Relaxed structures from a DFT study of gaseous Zn(SiH3); name: (silyl)zinc

They can include metastable forms and fragments. An ion may have rearranged or come apart. Learned potentials proposed many of the starting structures.

The neutral form of Zn(SiH3) (3 H, 1 Si and 1 Zn atoms, doublet), relaxed in ωB97X-D3(BJ):
5
pbc="F F F"
Zn -0.315 -1.018 2.051
Si 0.024 0.077 -0.155
H -1.093 1.01 -0.468
H 1.29 0.86 -0.177
H 0.094 -0.93 -1.25

The cation of Zn(SiH3) (3 H, 1 Si and 1 Zn atoms, charge +1, singlet), relaxed in ωB97X-D3(BJ):
5
pbc="F F F"
Zn -0.286 -0.94 1.899
Si 0.042 0.139 -0.281
H -1.146 1.003 -0.361
H 1.329 0.823 -0.076
H 0.061 -1.024 -1.182

The anion of Zn(SiH3) (3 H, 1 Si and 1 Zn atoms, charge -1, singlet), relaxed in ωB97X-D3(BJ):
5
pbc="F F F"
Zn -0.351 -1.173 2.35
Si 0.015 0.056 -0.104
H -1.031 1.058 -0.584
H 1.275 0.891 -0.32
H 0.093 -0.833 -1.342
